Relaxed crystal structures

Cs3CoO3(O3) (C2/m), relaxed in r2SCAN+U:
{"group": "C2/m", "cell": {"a": 12.492, "b": 6.173, "c": 11.624, "beta": 85.11}, "sites": [["Cs", "4i", 0.2718, 0, 0.1085], ["Cs", "4i", 0.5764, 0, 0.2107], ["Cs", "4i", 0.865, 0, 0.4107], ["Co", "4i", 0.9557, 0, 0.1034], ["O", "4i", 0.817, 0, 0.1413], ["O", "4i", 0.0349, 0, 0.2194], ["O", "4g", 0, 0.2221, 0], ["O", "4i", 0.3142, 0, 0.36], ["O", "4i", 0.3752, 0, 0.5373], ["O", "4i", 0.4003, 0, 0.4234]]}
